Relaxed point defects in BiS3Ac3 (P213)

Each is one defect in a periodic cell, named by the atoms that it adds and removes. Nearby atoms may have rearranged, and its site needn't be the most stable one. Unless it was free, the lattice is the bulk crystal's, which may come from another functional.

One S vacancy (Ac36Bi12S35), relaxed in r2SCAN+rVV10:
83
Lattice="9.3891 0 -9.3891 -9.3891 -9.3891 18.7782 -18.7782 -9.3891 0" pbc="T T T"
S -8.735 -8.735 -8.735
Bi 6.414 -1.596 -7.969
S 3.002 -3.001 -7.613
Bi -6.327 -6.327 -6.327
S -0.648 -4.081 -5.303
Ac -11.729 -10.651 -4.663
Ac 2.34 -3.475 -4.717
S 4.084 -0.646 -4.062
S -4.041 -4.041 -4.041
Ac -4.75 -7.014 -3.477
Bi -10.99 -7.794 -3.065
S -7.678 -6.386 -3.002
Ac -8.115 -9.309 -2.375
Ac -1.402 -4.605 -2.251
S -11.149 -11.149 -1.76
Bi 1.42 -2.975 -1.596
Ac -14.052 -11.729 -1.262
S -5.403 -8.668 -0.712
S -14.771 -8.649 -0.723
S -4.081 -5.303 -0.648
Ac -7.065 -5.942 -0.076
Ac -11.764 -8.115 0.08
Ac -2.376 -8.115 0.092
S -8.754 -8.754 0.635
S -10.101 -5.403 0.721
S -0.722 -5.405 0.754
Ac -9.309 -11.764 1.274
Ac 0.16 -2.381 1.409
Bi -12.454 -10.99 1.596
S -15.716 -12.419 1.716
Ac -15.317 -9.453 2.327
Ac -5.942 -9.465 2.324
Ac -3.475 -4.717 2.34
S -12.391 -7.678 3.003
S -3.001 -7.613 3.002
Bi -6.317 -6.317 3.072
Ac -9.465 -7.065 3.447
Ac -0.092 -7.111 3.472
S -18.038 -10.112 4.007
S -8.668 -10.101 3.986
S -0.646 -4.062 4.084
Ac -16.377 -12.865 4.667
Ac -11.695 -10.629 4.768
S -14.711 -10.042 5.328
S -5.303 -10.037 5.308
S -13.365 -13.365 5.413
S -3.991 -3.991 5.398
Ac -4.717 -7.049 5.914
Bi -10.986 -7.751 6.333
S -17.062 -15.716 6.36
Bi -1.596 -7.969 6.414
S -7.613 -6.387 6.388
Ac -20.04 -14.052 7.05
Ac -8.115 -9.297 7.013
Ac -10.629 -14.01 7.083
S -11.099 -11.099 7.68
Bi -17.183 -12.454 7.788
Bi -7.751 -12.445 7.792
Ac -14.01 -11.695 8.149
S -13.451 -14.711 8.736
S -5.405 -8.635 8.667
S -4.062 -5.305 8.743
Ac -16.451 -15.317 9.325
Ac -7.111 -5.917 9.297
Ac -2.381 -7.98 9.549
S -8.748 -8.748 10.03
S -19.501 -14.771 10.129
Ac -9.297 -11.765 10.663
Bi -12.445 -10.986 11.027
S -15.775 -12.391 11.101
Ac -5.917 -9.481 11.667
Ac -22.254 -14.111 11.79
Ac -12.866 -14.139 11.764
Bi -6.333 -6.333 12.445
S -21.808 -17.062 12.451
Ac -18.842 -16.451 12.85
S -8.635 -10.111 13.373
S -19.431 -13.451 13.456
Ac -16.403 -12.866 14.028
Ac -11.64 -10.791 14.173
Ac -23.5 -16.377 15.302
Ac -7.98 -9.229 16.397
Ac -13.994 -11.64 17.376
